Relaxed crystal structures

SrO2 (I4/mmm), relaxed in r2SCAN0:
{"group": "I4/mmm", "cell": {"a": 3.523, "c": 6.608}, "sites": [["Sr", "2a", 0, 0, 0], ["O", "4e", 0, 0, 0.3895]]}

Sr15Cu(O2)16 (C2/m), relaxed in r2SCAN0:
{"group": "C2/m", "cell": {"a": 13.039, "b": 14.207, "c": 9.551, "beta": 132.33}, "sites": [["Sr", "2a", 0, 0, 0], ["Sr", "4f", 0.25, 0.25, 0.5], ["Sr", "4g", 0, 0.2553, 0], ["Sr", "4i", 0.256, 0, 0.5157], ["Sr", "8j", 0.1263, 0.1246, 0.751], ["Sr", "8j", 0.1296, 0.3773, 0.755], ["Cu", "2b", 0, 0.5, 0], ["O", "4i", 0.0545, 0, 0.4974], ["O", "4i", 0.1889, 0, 0.9942], ["O", "4i", 0.3021, 0, 0.9958], ["O", "4i", 0.4467, 0, 0.5053], ["O", "8j", 0.0514, 0.4038, 0.1866], ["O", "8j", 0.0534, 0.2537, 0.4951], ["O", "8j", 0.0654, 0.132, 0.2405], ["O", "8j", 0.1846, 0.3648, 0.2656], ["O", "8j", 0.1889, 0.1199, 0.2681], ["O", "8j", 0.1926, 0.2496, 0.9967]]}

LiSr15(O2)16 (Cm), relaxed in r2SCAN0:
{"group": "Cm", "cell": {"a": 13.138, "b": 9.987, "c": 10.015, "beta": 90.04}, "sites": [["Li", "2a", 0, 0, 0], ["Sr", "2a", 0.0473, 0, 0.5646], ["Sr", "2a", 0.2981, 0, 0.7979], ["Sr", "2a", 0.3068, 0, 0.293], ["Sr", "2a", 0.5483, 0, 0.0421], ["Sr", "2a", 0.5489, 0, 0.5475], ["Sr", "2a", 0.7919, 0, 0.2937], ["Sr", "2a", 0.7974, 0, 0.7957], ["Sr", "4b", 0.0494, 0.2514, 0.2853], ["Sr", "4b", 0.0505, 0.2458, 0.8063], ["Sr", "4b", 0.2975, 0.2491, 0.0449], ["Sr", "4b", 0.2998, 0.2495, 0.5453], ["O", "2a", 0.0056, 0, 0.314], ["O", "2a", 0.0989, 0, 0.2679], ["O", "2a", 0.1024, 0, 0.7979], ["O", "2a", 0.2414, 0, 0.5366], ["O", "2a", 0.2523, 0, 0.0482], ["O", "2a", 0.3523, 0, 0.5465], ["O", "2a", 0.3636, 0, 0.046], ["O", "2a", 0.4941, 0, 0.8017], ["O", "2a", 0.4952, 0, 0.2911], ["O", "2a", 0.6053, 0, 0.2993], ["O", "2a", 0.6045, 0, 0.7882], ["O", "2a", 0.7424, 0, 0.0387], ["O", "2a", 0.7458, 0, 0.5496], ["O", "2a", 0.8528, 0, 0.0557], ["O", "2a", 0.8562, 0, 0.5345], ["O", "2a", 0.9913, 0, 0.8003], ["O", "4b", 0.0042, 0.1985, 0.0455], ["O", "4b", 0.1019, 0.27, 0.047], ["O", "4b", 0.1032, 0.2412, 0.5277], ["O", "4b", 0.2431, 0.2481, 0.792], ["O", "4b", 0.2458, 0.2469, 0.296], ["O", "4b", 0.3539, 0.2507, 0.7985], ["O", "4b", 0.3568, 0.2522, 0.2936], ["O", "4b", 0.4953, 0.2457, 0.5606]]}

Sr15Be(O2)16 (Cm), relaxed in r2SCAN0:
{"group": "Cm", "cell": {"a": 12.801, "b": 9.826, "c": 10.588, "beta": 89.39}, "sites": [["Be", "2a", 0.9784, 0, 1.0008], ["Sr", "2a", 0.0537, 0, 0.5425], ["Sr", "2a", 0.2936, 0, 0.8092], ["Sr", "2a", 0.2968, 0, 0.2816], ["Sr", "2a", 0.5546, 0, 0.0572], ["Sr", "2a", 0.5484, 0, 0.5292], ["Sr", "2a", 0.8069, 0, 0.3086], ["Sr", "2a", 0.7863, 0, 0.7737], ["Sr", "4b", 0.0526, 0.2349, 0.2761], ["Sr", "4b", 0.0407, 0.2493, 0.8057], ["Sr", "4b", 0.2975, 0.2501, 0.0506], ["Sr", "4b", 0.299, 0.2444, 0.5375], ["O", "2a", 0.9958, 0, 0.3239], ["O", "2a", 0.1083, 0, 0.3117], ["O", "2a", 0.0831, 0, 0.7867], ["O", "2a", 0.2537, 0, 0.5141], ["O", "2a", 0.2518, 0, 0.0482], ["O", "2a", 0.3523, 0, 0.5825], ["O", "2a", 0.366, 0, 0.0487], ["O", "2a", 0.4935, 0, 0.8389], ["O", "2a", 0.4982, 0, 0.289], ["O", "2a", 0.6118, 0, 0.2823], ["O", "2a", 0.5914, 0, 0.7672], ["O", "2a", 0.754, 0, 0.0072], ["O", "2a", 0.7423, 0, 0.539], ["O", "2a", 0.8548, 0, 0.0708], ["O", "2a", 0.8554, 0, 0.5485], ["O", "2a", 0.9795, 0, 0.8471], ["O", "4b", 0.0008, 0.1613, 0.0512], ["O", "4b", 0.093, 0.2489, 0.0373], ["O", "4b", 0.0965, 0.2498, 0.5074], ["O", "4b", 0.2374, 0.2433, 0.7651], ["O", "4b", 0.2473, 0.2588, 0.2848], ["O", "4b", 0.3422, 0.2535, 0.8176], ["O", "4b", 0.3595, 0.2404, 0.2956], ["O", "4b", 0.4968, 0.2497, 0.5768]]}

SrO2 (C2/c), relaxed in r2SCAN0:
{"group": "C2/c", "cell": {"a": 7.428, "b": 3.718, "c": 7.367, "beta": 121.82}, "sites": [["Sr", "4e", 0, 0.4295, 0.25], ["O", "8f", 0.102, 0.0723, 0.0242]]}

LiSr15(O2)16 (P1), relaxed in r2SCAN0:
{"group": "P1", "cell": {"a": 10.625, "b": 10.008, "c": 8.457, "alpha": 90.82, "beta": 130.98, "gamma": 89.77}, "sites": [["Li", "1a", 0.0706, 0.9343, 0.088], ["Sr", "1a", 0.4934, 0.0105, -0.0081], ["Sr", "1a", 0.0118, 0.5141, -0.0116], ["Sr", "1a", 0.4897, 0.4873, 0.0061], ["Sr", "1a", 0.2243, 0.2371, 0.003], ["Sr", "1a", 0.7721, 0.2608, -0.012], ["Sr", "1a", 0.2642, 0.754, -0.0031], ["Sr", "1a", 0.7451, 0.7382, 0.0121], ["Sr", "1a", 0.9939, 0.9908, 0.522], ["Sr", "1a", 0.5123, 0.0085, 0.484], ["Sr", "1a", 0.0157, 0.5079, 0.4954], ["Sr", "1a", 0.4864, 0.4906, 0.5045], ["Sr", "1a", 0.2354, 0.2376, 0.4954], ["Sr", "1a", 0.7602, 0.2599, 0.4912], ["Sr", "1a", 0.2667, 0.7575, 0.5007], ["Sr", "1a", 0.7441, 0.7479, 0.5143], ["O", "1a", 0.2557, 0.9912, 0.0986], ["O", "1a", 0.2266, -0.0018, 0.9049], ["O", "1a", 0.8488, -0.0004, 0.0871], ["O", "1a", 0.6913, 0.9964, 0.9148], ["O", "1a", 0.3107, 0.5137, 0.113], ["O", "1a", 0.1937, 0.4858, 0.8881], ["O", "1a", 0.7694, 0.497, 0.0983], ["O", "1a", 0.734, 0.505, 0.8998], ["O", "1a", 0.0577, 0.281, 0.108], ["O", "1a", 0.9406, 0.2657, 0.8809], ["O", "1a", 0.502, 0.247, 0.0878], ["O", "1a", 0.4939, 0.2487, 0.9077], ["O", "1a", 0.0269, 0.7491, 0.1092], ["O", "1a", 0.9887, 0.7608, 0.9092], ["O", "1a", 0.5629, 0.7722, 0.1144], ["O", "1a", 0.445, 0.7335, 0.8933], ["O", "1a", 0.2666, 0.9953, 0.5959], ["O", "1a", 0.2396, 0.0004, 0.4025], ["O", "1a", 0.8019, 0.0153, 0.6009], ["O", "1a", 0.6906, 0.9941, 0.3738], ["O", "1a", 0.3126, 0.5158, 0.6169], ["O", "1a", 0.1947, 0.4846, 0.393], ["O", "1a", 0.76, 0.5031, 0.5895], ["O", "1a", 0.7374, 0.5064, 0.3994], ["O", "1a", 0.5182, 0.2438, 0.598], ["O", "1a", 0.4805, 0.2526, 0.398], ["O", "1a", 0.0542, 0.2566, 0.5988], ["O", "1a", 0.9337, 0.2254, 0.3741], ["O", "1a", 0.5645, 0.773, 0.623], ["O", "1a", 0.4505, 0.7396, 0.3996], ["O", "1a", 0.0203, 0.7451, 0.6023], ["O", "1a", 0.9857, 0.7549, 0.4048]]}

LiSr15(O2)16 (Cm), relaxed in r2SCAN0:
{"group": "Cm", "cell": {"a": 16.514, "b": 9.985, "c": 10.033, "beta": 127.37}, "sites": [["Li", "2a", 0, 0, 0], ["Sr", "2a", 0.047, 0, 0.4856], ["Sr", "2a", 0.2982, 0, 0.5019], ["Sr", "2a", 0.3089, 0, 0.0203], ["Sr", "2a", 0.5476, 0, 0.0046], ["Sr", "2a", 0.55, 0, 0.5077], ["Sr", "2a", 0.793, 0, 0.4991], ["Sr", "2a", 0.7986, 0, 0.0085], ["Sr", "4b", 0.0509, 0.2522, 0.7677], ["Sr", "4b", 0.0525, 0.2449, 0.2486], ["Sr", "4b", 0.2993, 0.2465, 0.2564], ["Sr", "4b", 0.3004, 0.2515, 0.7583], ["O", "2a", 0.0058, 0, 0.6939], ["O", "2a", 0.0983, 0, 0.8355], ["O", "2a", 0.1049, 0, 0.3134], ["O", "2a", 0.2465, 0, 0.7104], ["O", "2a", 0.2494, 0, 0.2043], ["O", "2a", 0.3576, 0, 0.8126], ["O", "2a", 0.361, 0, 0.3201], ["O", "2a", 0.4949, 0, 0.7095], ["O", "2a", 0.4963, 0, 0.1921], ["O", "2a", 0.6056, 0, 0.3216], ["O", "2a", 0.6057, 0, 0.81], ["O", "2a", 0.7454, 0, 0.1995], ["O", "2a", 0.7455, 0, 0.7122], ["O", "2a", 0.8553, 0, 0.7985], ["O", "2a", 0.8563, 0, 0.3219], ["O", "2a", 0.9939, 0, 0.1933], ["O", "4b", 0.005, 0.2015, 0.9621], ["O", "4b", 0.1033, 0.2713, 0.0598], ["O", "4b", 0.105, 0.2395, 0.5798], ["O", "4b", 0.2451, 0.2438, 0.9515], ["O", "4b", 0.2461, 0.2503, 0.4572], ["O", "4b", 0.3561, 0.2532, 0.0628], ["O", "4b", 0.3572, 0.2506, 0.5626], ["O", "4b", 0.4974, 0.2466, 0.437]]}

LiSr15(O2)16 (Cm), relaxed in r2SCAN0:
{"group": "Cm", "cell": {"a": 14.173, "b": 14.047, "c": 9.65, "beta": 137.07}, "sites": [["Li", "2a", 0.0737, 0, 0.1042], ["Sr", "2a", 0.2434, 0, -0.0045], ["Sr", "2a", 0.5009, 0, 0.0037], ["Sr", "2a", 0.7489, 0, 0.0005], ["Sr", "4b", 0.0001, 0.2435, -0.0029], ["Sr", "4b", 0.2473, 0.244, 0.0058], ["Sr", "4b", 0.3767, 0.1255, 0.5014], ["Sr", "4b", 0.6259, 0.1237, 0.4982], ["Sr", "4b", 0.8752, 0.1231, 0.5036], ["Sr", "4b", 0.1308, 0.1238, 0.5094], ["O", "4b", 0.1712, 0.1142, 0.1058], ["O", "4b", 0.0748, 0.1301, 0.8876], ["O", "4b", 0.4299, 0.1294, 0.1105], ["O", "4b", 0.3195, 0.1237, 0.8894], ["O", "4b", 0.6834, 0.128, 0.1116], ["O", "4b", 0.5666, 0.1262, 0.8901], ["O", "4b", 0.9419, 0.0933, 0.0852], ["O", "4b", 0.8178, 0.134, 0.9092], ["O", "2a", 0.193, 0, 0.3956], ["O", "2a", 0.315, 0, 0.6154], ["O", "2a", 0.4448, 0, 0.3916], ["O", "2a", 0.5599, 0, 0.6136], ["O", "2a", 0.6913, 0, 0.3824], ["O", "2a", 0.8011, 0, 0.6057], ["O", "2a", 0.9434, 0, 0.3865], ["O", "2a", 0.055, 0, 0.6082], ["O", "4b", 0.1927, 0.248, 0.3869], ["O", "4b", 0.3036, 0.2505, 0.6089], ["O", "4b", 0.4462, 0.2547, 0.3864], ["O", "4b", 0.5554, 0.2474, 0.608]]}

LiSr15(O2)16 (C2), relaxed in r2SCAN0:
{"group": "C2", "cell": {"a": 16.607, "b": 9.939, "c": 10.049, "beta": 127.83}, "sites": [["Li", "2a", 0, 0.9495, 0], ["Sr", "2a", 0, 0.5167, 0], ["Sr", "2b", 0, -0.0009, 0.5], ["Sr", "2b", 0, 0.5003, 0.5], ["Sr", "4c", -0.001, 0.2429, 0.2497], ["Sr", "4c", -0.0003, 0.757, 0.2439], ["Sr", "4c", 0.2491, -0.0001, 0.493], ["Sr", "4c", 0.2475, 0, -0.0011], ["Sr", "4c", 0.2573, 0.2486, 0.2571], ["Sr", "4c", 0.2504, 0.2519, 0.7505], ["O", "4c", 0.0555, 0.7535, 0.0525], ["O", "4c", 0.05, 0.2546, 0.0506], ["O", "4c", 0.0388, 1.0001, 0.2264], ["O", "4c", 0.0528, -0.0008, 0.7825], ["O", "4c", 0.056, 0.4967, 0.3001], ["O", "4c", 0.0551, 0.5016, 0.8074], ["O", "4c", 0.0552, 0.248, 0.548], ["O", "4c", 0.0543, 0.7515, 0.5411], ["O", "4c", 0.1967, 0.0052, 0.1946], ["O", "4c", 0.1968, 0.4951, 0.1969], ["O", "4c", 0.1922, 0.0025, 0.6834], ["O", "4c", 0.1916, 0.4981, 0.6949], ["O", "4c", 0.1942, 0.2495, 0.4423], ["O", "4c", 0.1943, 0.2515, 0.9468], ["O", "4c", 0.1945, 0.7499, 0.4437], ["O", "4c", 0.1946, 0.7483, 0.9444]]}
